Relaxed structures from a DFT study of these cases:
- the reaction In(dmae)* + Hdmae(g) → In(dmae)2* + H* (on O) (dmae = 2-dimethylaminoethoxide) at a top In atom (originally bonded to 5 O) on bare bixbyite In2O3(111)
- a top In atom (originally bonded to 5 O) carrying 1 dmae (the surface has 1 H on its O atoms; dmae = 2-dimethylaminoethoxide) on bare bixbyite In2O3(111)
- a top In atom (originally bonded to 5 O) carrying 2 dmae (the surface has 2 H on its O atoms; dmae = 2-dimethylaminoethoxide) on bare bixbyite In2O3(111)

They can include metastable forms and reference structures, such as a clean host or a free molecule. Learned potentials proposed many of the starting structures, and made any amorphous part.

A slab (C8H22In48N2O74), relaxed in r2SCAN+rVV10 with the first 40 atoms held:
154
Lattice="14.3236 0 0 -7.1618 12.4046 0 0 0 27.5" pbc="T T F"
O -0.072 6.263 6
O 1.769 9.211 6
O -1.705 9.331 6
O 3.417 6.011 6.369
O -3.668 6.436 6.37
O 0.243 12.359 6.369
O 10.505 0.03 6.508
O 8.788 2.981 6.468
O 1.933 3.287 6.508
O 5.347 3.3 6.468
O 7.343 6.12 6.468
O 9.039 9.083 6.508
In -0.003 8.268 6.784
In 6.966 1.944 6.857
In 9.152 5.06 6.857
In 5.36 5.396 6.857
In -1.804 5.543 6.966
In 3.259 8.071 6.965
In -1.463 11.191 6.966
In 10.611 2.016 7.104
In 3.6 2.203 7.105
In 1.517 5.307 7.093
In 7.267 8.181 7.105
In -3.327 8.433 7.094
In 1.802 11.065 7.093
In 0.326 2.225 7.333
In -5.4 11.005 7.333
In 5.066 11.575 7.333
O 1.904 0.682 7.372
O 12.775 1.308 7.37
O 6.798 10.41 7.373
O 5.116 0.781 7.595
O 11.085 4.04 7.595
O 5.277 7.579 7.595
O -0.346 4.232 7.854
O 3.665 9.989 7.854
O -3.326 10.585 7.854
O 1.596 7.308 8.069
O -1.633 7.364 8.07
O 0.03 10.133 8.069
O 7.264 2.184 8.933
O 5.442 5.028 8.98
O 8.828 5.165 8.951
O 10.52 1.819 9.24
O 3.521 2.386 9.238
O 7.467 8.213 9.237
O 1.935 4.864 9.356
O -3.926 8.309 9.364
O 1.976 11.654 9.382
O 0.325 1.998 9.472
O -5.604 11.174 9.481
O 5.274 11.677 9.459
In 5.363 1.244 9.705
In 12.59 1.365 9.792
In 10.526 3.986 9.773
In 5.556 7.113 9.798
In 6.841 10.221 9.83
In 2.055 0.867 9.891
In 7.211 4.144 9.932
In 0.01 4.156 9.966
In -3.606 10.348 9.975
In 3.569 10.337 9.971
In 1.744 6.905 10.128
In -2.064 7.451 10.114
In 0.302 10.444 10.114
In 8.722 1.155 10.219
In 3.802 4.272 10.205
In 8.956 6.999 10.187
O -0.326 6.3 10.476
O 1.863 8.998 10.484
O -1.595 9.548 10.48
O -1.92 3.413 10.551
O 5.162 9.031 10.59
O -3.254 12.385 10.612
O 6.823 0.043 10.681
O 10.834 5.893 10.715
O 3.761 6.418 10.8
O 5.687 3.006 10.96
O 8.87 3.218 11.028
O 7.104 6.072 10.957
O 12.744 0.954 11.828
H 6.144 2.682 11.822
O 7.097 10.572 11.876
O 1.703 1.027 11.964
O 0.322 4.097 12.087
O -3.88 10.104 12.105
O 3.456 10.712 12.081
O 3.395 3.944 12.218
O 9.162 7.515 12.336
O 8.954 0.718 12.429
In -0.385 6.074 12.62
O 1.482 6.975 12.571
O -1.96 7.606 12.582
In 2.061 9.108 12.62
In -1.803 9.682 12.61
O 0.311 10.269 12.585
In 6.964 0.105 12.799
In -1.543 2.995 12.777
In 10.666 6.074 12.838
In 11.044 0.224 12.918
In 5.299 9.608 12.875
In -3.909 12.224 12.873
In 3.508 6.141 13.006
In 8.57 9.497 12.98
In 14.295 0.041 13.128
In 1.747 2.917 13.134
In 7.292 6.366 13.06
O 6.696 2.237 13.159
In 8.873 2.874 13.199
O 10.913 2.29 13.434
O -1.982 5.001 13.45
O 5.465 5.439 13.436
O 3.749 8.236 13.448
O 8.917 5.01 13.485
O -1.95 11.62 13.455
O 6.884 8.357 13.598
In 4.914 3.415 13.78
O -0.013 2.042 13.942
O 5.353 11.5 13.935
O 3.46 1.751 14.031
O -5.522 11.356 13.969
O 2.665 4.579 14.492
H 3.173 1.806 15.004
H 7.245 4.266 15.194
H 8.91 0.271 15.266
H 10.505 1.052 15.488
N 8.861 2.36 15.574
H 6.918 1.597 15.662
C 9.465 1.04 15.812
H 10.698 3.354 15.754
O 5.403 3.475 15.773
H 0.605 1.218 15.946
H 0.739 3.409 15.85
C 2.434 4.716 15.891
C 6.755 3.694 16.004
H 9.278 4.367 16.056
H 1.85 5.626 16.088
C 7.508 2.366 16.166
C 9.711 3.382 16.215
H 3.399 4.817 16.401
N 2.344 2.255 16.501
C 1.639 3.55 16.46
H 1.878 0.212 16.661
C 1.371 1.176 16.719
H 9.432 0.79 16.879
H 6.881 4.302 16.914
H 7.586 2.088 17.228
H 9.793 3.183 17.292
H 4.071 3.011 17.432
H 1.303 3.818 17.477
H 3.841 1.273 17.583
C 3.326 2.235 17.587
H 0.896 1.27 17.708
H 2.827 2.361 18.561

A slab (C8H22In48N2O74), relaxed in r2SCAN+rVV10 with the first 40 atoms held:
154
Lattice="14.3236 0 0 -7.1618 12.4046 0 0 0 27.5" pbc="T T F"
O -0.072 6.263 6
O 1.769 9.211 6
O -1.705 9.331 6
O 3.417 6.011 6.369
O -3.668 6.436 6.37
O 0.243 12.359 6.369
O 10.505 0.03 6.508
O 8.788 2.981 6.468
O 1.933 3.287 6.508
O 5.347 3.3 6.468
O 7.343 6.12 6.468
O 9.039 9.083 6.508
In -0.003 8.268 6.784
In 6.966 1.944 6.857
In 9.152 5.06 6.857
In 5.36 5.396 6.857
In -1.804 5.543 6.966
In 3.259 8.071 6.965
In -1.463 11.191 6.966
In 10.611 2.016 7.104
In 3.6 2.203 7.105
In 1.517 5.307 7.093
In 7.267 8.181 7.105
In -3.327 8.433 7.094
In 1.802 11.065 7.093
In 0.326 2.225 7.333
In -5.4 11.005 7.333
In 5.066 11.575 7.333
O 1.904 0.682 7.372
O 12.775 1.308 7.37
O 6.798 10.41 7.373
O 5.116 0.781 7.595
O 11.085 4.04 7.595
O 5.277 7.579 7.595
O -0.346 4.232 7.854
O 3.665 9.989 7.854
O -3.326 10.585 7.854
O 1.596 7.308 8.069
O -1.633 7.364 8.07
O 0.03 10.133 8.069
O 7.264 2.184 8.933
O 5.442 5.028 8.98
O 8.828 5.165 8.951
O 10.52 1.819 9.24
O 3.521 2.385 9.238
O 7.467 8.213 9.237
O 1.936 4.864 9.357
O -3.926 8.308 9.366
O 1.976 11.654 9.383
O 0.324 1.998 9.472
O -5.604 11.174 9.481
O 5.275 11.677 9.459
In 5.363 1.244 9.705
In 12.59 1.364 9.792
In 10.526 3.985 9.773
In 5.556 7.113 9.798
In 6.841 10.22 9.83
In 2.054 0.867 9.89
In 7.211 4.144 9.931
In 0.01 4.156 9.965
In -3.606 10.348 9.974
In 3.57 10.337 9.97
In 1.745 6.904 10.128
In -2.064 7.451 10.114
In 0.302 10.444 10.114
In 8.722 1.156 10.219
In 3.803 4.271 10.206
In 8.956 6.998 10.187
O -0.326 6.3 10.476
O 1.864 8.997 10.484
O -1.595 9.549 10.479
O -1.919 3.413 10.551
O 5.161 9.031 10.59
O -3.254 12.384 10.612
O 6.823 0.044 10.681
O 10.833 5.892 10.715
O 3.762 6.417 10.802
O 5.686 3.007 10.957
O 8.869 3.217 11.028
O 7.104 6.072 10.958
O 12.744 0.953 11.828
H 6.139 2.685 11.822
O 7.098 10.571 11.876
O 1.701 1.026 11.963
O 0.322 4.097 12.087
O -3.881 10.103 12.104
O 3.456 10.713 12.081
O 3.396 3.943 12.219
O 9.162 7.514 12.337
O 8.953 0.718 12.431
In -0.385 6.075 12.619
O 1.483 6.974 12.572
O -1.959 7.606 12.58
In 2.061 9.107 12.619
In -1.803 9.682 12.609
O 0.311 10.269 12.582
In 6.962 0.107 12.798
In -1.543 2.995 12.776
In 10.666 6.073 12.837
In 11.044 0.225 12.918
In 5.3 9.609 12.875
In -3.91 12.222 12.871
In 3.509 6.141 13.007
In 8.57 9.497 12.98
In 14.295 0.041 13.127
In 1.747 2.916 13.132
In 7.292 6.366 13.059
O 6.692 2.239 13.159
In 8.872 2.873 13.199
O 10.912 2.291 13.432
O 5.466 5.438 13.433
O 3.749 8.237 13.447
O -1.982 5.001 13.451
O 8.916 5.008 13.484
O -1.951 11.619 13.455
O 6.884 8.356 13.598
In 4.911 3.416 13.784
O -0.013 2.042 13.941
O 5.353 11.5 13.935
O 3.46 1.748 14.03
O -5.521 11.356 13.969
O 2.671 4.575 14.494
H 3.17 1.797 15
H 7.245 4.267 15.194
H 8.905 0.271 15.264
H 10.502 1.048 15.482
N 8.861 2.36 15.572
H 6.917 1.6 15.66
H 10.701 3.347 15.747
C 9.462 1.039 15.809
H 0.734 3.419 15.85
O 5.405 3.476 15.778
H 0.583 1.23 15.947
C 2.44 4.714 15.892
C 6.757 3.695 16.006
H 9.285 4.366 16.048
H 1.862 5.628 16.089
C 7.509 2.366 16.165
C 9.715 3.38 16.211
H 3.405 4.807 16.404
N 2.329 2.253 16.501
C 1.635 3.553 16.46
H 1.848 0.214 16.664
C 1.349 1.182 16.721
H 9.431 0.788 16.876
H 6.885 4.303 16.915
H 7.587 2.086 17.226
H 9.798 3.184 17.287
H 4.071 2.989 17.42
H 1.302 3.824 17.478
H 3.815 1.255 17.582
C 3.315 2.225 17.583
H 0.875 1.281 17.709
H 2.823 2.364 18.558

A slab (C8H22In48N2O74), relaxed in r2SCAN+rVV10 with the first 40 atoms held:
154
Lattice="14.3236 0 0 -7.1618 12.4046 0 0 0 27.5" pbc="T T F"
O -0.072 6.263 6
O 1.769 9.211 6
O -1.705 9.331 6
O 3.417 6.011 6.369
O -3.668 6.436 6.37
O 0.243 12.359 6.369
O 10.505 0.03 6.508
O 8.788 2.981 6.468
O 1.933 3.287 6.508
O 5.347 3.3 6.468
O 7.343 6.12 6.468
O 9.039 9.083 6.508
In -0.003 8.268 6.784
In 6.966 1.944 6.857
In 9.152 5.06 6.857
In 5.36 5.396 6.857
In -1.804 5.543 6.966
In 3.259 8.071 6.965
In -1.463 11.191 6.966
In 10.611 2.016 7.104
In 3.6 2.203 7.105
In 1.517 5.307 7.093
In 7.267 8.181 7.105
In -3.327 8.433 7.094
In 1.802 11.065 7.093
In 0.326 2.225 7.333
In -5.4 11.005 7.333
In 5.066 11.575 7.333
O 1.904 0.682 7.372
O 12.775 1.308 7.37
O 6.798 10.41 7.373
O 5.116 0.781 7.595
O 11.085 4.04 7.595
O 5.277 7.579 7.595
O -0.346 4.232 7.854
O 3.665 9.989 7.854
O -3.326 10.585 7.854
O 1.596 7.308 8.069
O -1.633 7.364 8.07
O 0.03 10.133 8.069
O 7.263 2.171 8.928
O 8.826 5.186 8.94
O 5.436 5.037 8.972
O 10.529 1.815 9.235
O 3.523 2.379 9.238
O 7.465 8.215 9.241
O 1.936 4.858 9.363
O -3.929 8.301 9.359
O 1.974 11.644 9.367
O 0.314 1.995 9.476
O -5.611 11.174 9.478
O 5.273 11.685 9.467
In 5.377 1.224 9.727
In 10.548 4.002 9.743
In 12.583 1.368 9.816
In 5.557 7.118 9.799
In 6.837 10.224 9.831
In 2.054 0.868 9.877
In 7.201 4.152 9.893
In 0.01 4.149 9.977
In -3.614 10.34 9.965
In 3.566 10.34 9.975
In 1.751 6.9 10.125
In -2.061 7.451 10.112
In 0.297 10.459 10.127
In 8.718 1.138 10.194
In 3.808 4.263 10.209
In 8.953 6.998 10.191
O -0.321 6.298 10.477
O 1.864 8.994 10.481
O -1.598 9.547 10.466
O -1.923 3.418 10.575
O 5.16 9.036 10.592
O -3.264 12.375 10.596
O 10.835 5.897 10.717
O 6.839 0.048 10.751
O 3.77 6.418 10.801
O 5.684 3.018 10.934
O 8.888 3.244 10.937
O 7.1 6.066 10.963
H 6.167 2.696 11.797
O 12.712 0.99 11.873
O 7.089 10.591 11.878
O 1.701 1.035 11.956
O 0.328 4.092 12.106
O -3.897 10.087 12.085
O 3.457 10.712 12.095
O 3.415 3.965 12.231
O 9.019 0.752 12.362
O 9.16 7.505 12.351
In -0.38 6.075 12.616
O 1.497 6.953 12.589
O -1.953 7.61 12.579
In 2.07 9.089 12.612
In -1.803 9.692 12.587
O 0.323 10.248 12.582
In -1.558 3 12.836
In 10.675 6.085 12.841
In -3.906 12.219 12.837
In 7.057 0.097 12.944
In 5.296 9.615 12.873
In 11.034 0.234 12.966
In 8.906 2.921 13.019
In 3.531 6.131 13.007
In 8.564 9.503 12.975
In -0.027 0.051 13.139
O 6.772 2.288 13.067
In 1.779 2.914 13.127
In 7.298 6.362 13.07
O -1.967 11.619 13.407
O -1.98 5.009 13.452
O 8.922 4.992 13.47
O 5.481 5.442 13.488
O 3.758 8.228 13.451
O 10.861 2.306 13.56
O 6.882 8.361 13.585
In 4.992 3.421 13.817
O 5.356 11.503 13.95
O 3.515 1.745 14.002
O 0.012 2.051 13.96
O -5.514 11.363 13.961
O 2.824 4.521 14.551
H 3.224 1.782 14.973
H 0.608 10.327 15.197
N 7.499 0.012 15.319
H 7.665 2.637 15.255
H 2.375 11.893 15.328
H 9.243 1.236 15.42
H 5.57 0.784 15.504
H -1.062 10.863 15.483
C 8.886 0.261 15.748
O 5.732 3.221 15.74
C -0.017 11.043 15.731
H 0.866 3.399 15.902
C 6.534 0.934 15.995
H 0.662 1.214 15.968
C 6.852 2.448 15.984
C 2.602 4.648 15.951
H 2.046 5.572 16.164
N 2.444 2.183 16.503
C 1.776 3.498 16.505
H 3.568 4.723 16.467
H 1.92 0.15 16.621
C 1.446 1.127 16.72
H 8.968 0.206 16.841
H 0.135 10.922 16.81
H 6.432 0.594 17.035
H 7.271 2.729 16.961
H 4.242 2.842 17.378
H 1.461 3.75 17.533
H 3.904 1.12 17.553
C 3.454 2.114 17.56
H 0.997 1.209 17.722
H 2.996 2.279 18.548

A slab (C8H22In48N2O74), relaxed in r2SCAN+rVV10 with the first 40 atoms held:
154
Lattice="14.3236 0 0 -7.1618 12.4046 0 0 0 27.5" pbc="T T F"
O -0.072 6.263 6
O 1.769 9.211 6
O -1.705 9.331 6
O 3.417 6.011 6.369
O -3.668 6.436 6.37
O 0.243 12.359 6.369
O 10.505 0.03 6.508
O 8.788 2.981 6.468
O 1.933 3.287 6.508
O 5.347 3.3 6.468
O 7.343 6.12 6.468
O 9.039 9.083 6.508
In -0.003 8.268 6.784
In 6.966 1.944 6.857
In 9.152 5.06 6.857
In 5.36 5.396 6.857
In -1.804 5.543 6.966
In 3.259 8.071 6.965
In -1.463 11.191 6.966
In 10.611 2.016 7.104
In 3.6 2.203 7.105
In 1.517 5.307 7.093
In 7.267 8.181 7.105
In -3.327 8.433 7.094
In 1.802 11.065 7.093
In 0.326 2.225 7.333
In -5.4 11.005 7.333
In 5.066 11.575 7.333
O 1.904 0.682 7.372
O 12.775 1.308 7.37
O 6.798 10.41 7.373
O 5.116 0.781 7.595
O 11.085 4.04 7.595
O 5.277 7.579 7.595
O -0.346 4.232 7.854
O 3.665 9.989 7.854
O -3.326 10.585 7.854
O 1.596 7.308 8.069
O -1.633 7.364 8.07
O 0.03 10.133 8.069
O 7.262 2.171 8.928
O 8.826 5.185 8.94
O 5.436 5.036 8.972
O 10.529 1.815 9.235
O 3.523 2.38 9.239
O 7.465 8.215 9.241
O 1.936 4.858 9.363
O -3.929 8.301 9.359
O 1.974 11.644 9.366
O 0.314 1.995 9.476
O -5.61 11.174 9.479
O 5.273 11.685 9.467
In 5.377 1.225 9.728
In 10.548 4.002 9.743
In 12.583 1.368 9.816
In 5.557 7.118 9.799
In 6.837 10.224 9.83
In 2.054 0.868 9.877
In 7.201 4.151 9.893
In 0.01 4.149 9.977
In -3.614 10.34 9.966
In 3.567 10.34 9.975
In 1.751 6.9 10.125
In -2.061 7.451 10.111
In 0.297 10.459 10.126
In 8.718 1.138 10.194
In 3.808 4.263 10.209
In 8.953 6.998 10.191
O -0.322 6.298 10.477
O 1.863 8.994 10.481
O -1.598 9.546 10.467
O -1.923 3.418 10.575
O 5.161 9.036 10.591
O -3.264 12.375 10.597
O 10.835 5.897 10.717
O 6.839 0.048 10.751
O 3.77 6.418 10.801
O 5.684 3.017 10.937
O 8.888 3.244 10.937
O 7.099 6.066 10.963
H 6.171 2.692 11.799
O 12.712 0.99 11.871
O 7.089 10.589 11.877
O 1.701 1.035 11.956
O 0.328 4.092 12.105
O -3.896 10.087 12.085
O 3.458 10.711 12.095
O 3.416 3.966 12.232
O 9.02 0.751 12.361
O 9.16 7.504 12.35
In -0.38 6.074 12.616
O 1.497 6.953 12.587
O -1.953 7.61 12.581
In 2.071 9.088 12.612
In -1.803 9.692 12.588
O 0.324 10.248 12.584
In -1.558 3 12.834
In 10.675 6.085 12.841
In -3.905 12.22 12.837
In 7.061 0.092 12.945
In 5.298 9.614 12.873
In 11.036 0.233 12.965
In 8.907 2.92 13.019
In 3.532 6.129 13.007
In 8.564 9.503 12.975
In -0.026 0.052 13.138
O 6.773 2.285 13.065
In 1.779 2.915 13.13
In 7.297 6.36 13.07
O -1.966 11.619 13.409
O -1.98 5.008 13.451
O 8.922 4.991 13.469
O 5.481 5.441 13.491
O 3.759 8.226 13.451
O 10.862 2.306 13.559
O 6.883 8.36 13.586
In 4.995 3.418 13.812
O 5.357 11.502 13.949
O 3.512 1.748 14.002
O 0.011 2.051 13.957
O -5.514 11.364 13.96
O 2.815 4.52 14.551
H 3.21 1.784 14.971
H 7.665 2.638 15.248
H 0.626 10.331 15.197
N 7.508 0.015 15.319
H 2.385 11.901 15.341
H 9.249 1.245 15.417
H 5.575 0.78 15.501
H -1.045 10.859 15.488
O 5.734 3.222 15.737
C -0.001 11.045 15.732
C 8.892 0.272 15.751
H 0.849 3.41 15.907
C 6.539 0.934 15.992
H 0.619 1.233 15.975
C 6.855 2.449 15.979
C 2.597 4.644 15.951
H 2.047 5.57 16.169
N 2.419 2.177 16.491
C 1.764 3.497 16.504
H 3.564 4.71 16.466
H 1.877 0.148 16.588
C 1.415 1.128 16.711
H 8.969 0.226 16.845
H 0.155 10.925 16.811
H 6.437 0.595 17.033
H 7.276 2.731 16.956
H 4.237 2.808 17.347
H 3.87 1.091 17.528
C 3.438 2.093 17.537
H 1.458 3.747 17.535
H 0.987 1.199 17.723
H 2.993 2.267 18.53

A slab (C8H22In48N2O74), relaxed in r2SCAN+rVV10 with the first 40 atoms held:
154
Lattice="14.3236 0 0 -7.1618 12.4046 0 0 0 27.5" pbc="T T F"
O -0.072 6.263 6
O 1.769 9.211 6
O -1.705 9.331 6
O 3.417 6.011 6.369
O -3.668 6.436 6.37
O 0.243 12.359 6.369
O 10.505 0.03 6.508
O 8.788 2.981 6.468
O 1.933 3.287 6.508
O 5.347 3.3 6.468
O 7.343 6.12 6.468
O 9.039 9.083 6.508
In -0.003 8.268 6.784
In 6.966 1.944 6.857
In 9.152 5.06 6.857
In 5.36 5.396 6.857
In -1.804 5.543 6.966
In 3.259 8.071 6.965
In -1.463 11.191 6.966
In 10.611 2.016 7.104
In 3.6 2.203 7.105
In 1.517 5.307 7.093
In 7.267 8.181 7.105
In -3.327 8.433 7.094
In 1.802 11.065 7.093
In 0.326 2.225 7.333
In -5.4 11.005 7.333
In 5.066 11.575 7.333
O 1.904 0.682 7.372
O 12.775 1.308 7.37
O 6.798 10.41 7.373
O 5.116 0.781 7.595
O 11.085 4.04 7.595
O 5.277 7.579 7.595
O -0.346 4.232 7.854
O 3.665 9.989 7.854
O -3.326 10.585 7.854
O 1.596 7.308 8.069
O -1.633 7.364 8.07
O 0.03 10.133 8.069
O 8.774 5.166 8.939
O 7.184 2.221 8.96
O 5.4 5.04 8.963
O 10.532 1.845 9.231
O 3.493 2.374 9.247
O 7.451 8.18 9.23
O -3.919 8.293 9.29
O 1.975 11.648 9.326
O 1.935 4.851 9.41
O 0.295 1.979 9.492
O -5.605 11.151 9.477
O 5.313 11.674 9.481
In 2.045 0.835 9.808
In 5.372 1.248 9.772
In 10.544 4.03 9.778
In 5.547 7.116 9.775
In 12.556 1.338 9.915
In 6.873 10.194 9.885
In -3.602 10.303 9.949
In -0.021 4.131 9.974
In 7.132 4.141 9.966
In 3.586 10.367 9.969
In 8.716 1.167 10.128
In 1.727 6.916 10.12
In 8.974 6.967 10.085
In -2.062 7.443 10.114
In 0.3 10.465 10.114
In 3.79 4.257 10.225
O -1.599 9.551 10.433
O -0.307 6.267 10.454
O 1.907 8.99 10.469
O -1.934 3.394 10.621
O 5.177 9.021 10.59
O -3.264 12.36 10.564
O 6.855 0.069 10.75
O 10.849 5.912 10.746
O 3.768 6.377 10.844
O 8.852 3.316 10.951
O 6.936 6.004 11.015
O 5.483 3.093 11.052
O 1.742 0.977 11.909
O 7.188 10.495 11.948
O 12.676 0.96 11.98
O 9.139 0.856 12.147
O 0.336 4.073 12.113
O 9.059 7.544 12.076
O -3.846 10.069 12.069
O 3.522 10.72 12.066
O 3.336 4.091 12.534
O -1.882 7.629 12.469
O 0.332 10.221 12.45
In -0.403 6.062 12.586
O 1.466 7.005 12.626
In 2.117 9.186 12.605
In -1.774 9.701 12.58
In -3.835 12.135 12.732
In 5.384 9.619 12.849
In -1.607 2.98 12.899
In 0.169 12.393 12.944
In 1.711 2.762 12.993
In 9.014 2.939 13.026
In 3.472 6.244 12.962
In -3.651 6.341 12.977
In 7.448 6.421 12.99
In 5.242 3.111 13.14
In 10.912 0.153 13.19
In 8.729 9.388 13.182
In 7.123 12.378 13.177
O -2.003 5.036 13.438
O 3.824 8.271 13.396
O -1.841 11.662 13.379
O 7.032 2.137 13.494
O 8.959 5.04 13.49
O 10.875 2.277 13.716
O 6.896 8.288 13.705
O 5.605 5.262 13.789
O 3.628 1.769 13.966
O 0.056 2.01 13.99
O -5.429 11.388 13.959
O 5.387 11.433 14.007
O -4.174 8.036 14.349
O 1.846 11.86 14.335
C 5.673 5.4 15.229
H 2.935 0.34 15.297
H 5.484 0.554 15.3
C 3.496 1.281 15.328
N 3.271 6.089 15.296
H -4.177 7.967 15.307
H 1.79 11.892 15.294
H 3.458 3.994 15.419
H 1.787 4.607 15.383
H 1.369 6.985 15.386
H 4.888 7.39 15.394
H 6.661 5.77 15.529
H 2.746 8.107 15.486
H 7.345 1.824 15.702
H 5.551 4.413 15.684
C 2.796 4.786 15.764
C 4.649 6.386 15.753
C 2.366 7.138 15.8
H 2.878 1.988 15.894
C 4.828 1.064 16.008
N 5.454 2.315 16.437
C 6.892 2.151 16.635
H 4.682 0.382 16.866
H 7.333 3.11 16.917
H 2.755 4.758 16.86
H 4.685 6.381 16.853
H 2.315 7.091 16.895
H 7.11 1.427 17.437
H 3.774 2.817 17.605
C 4.859 2.787 17.681
H 5.219 3.793 17.911
H 5.12 2.129 18.526
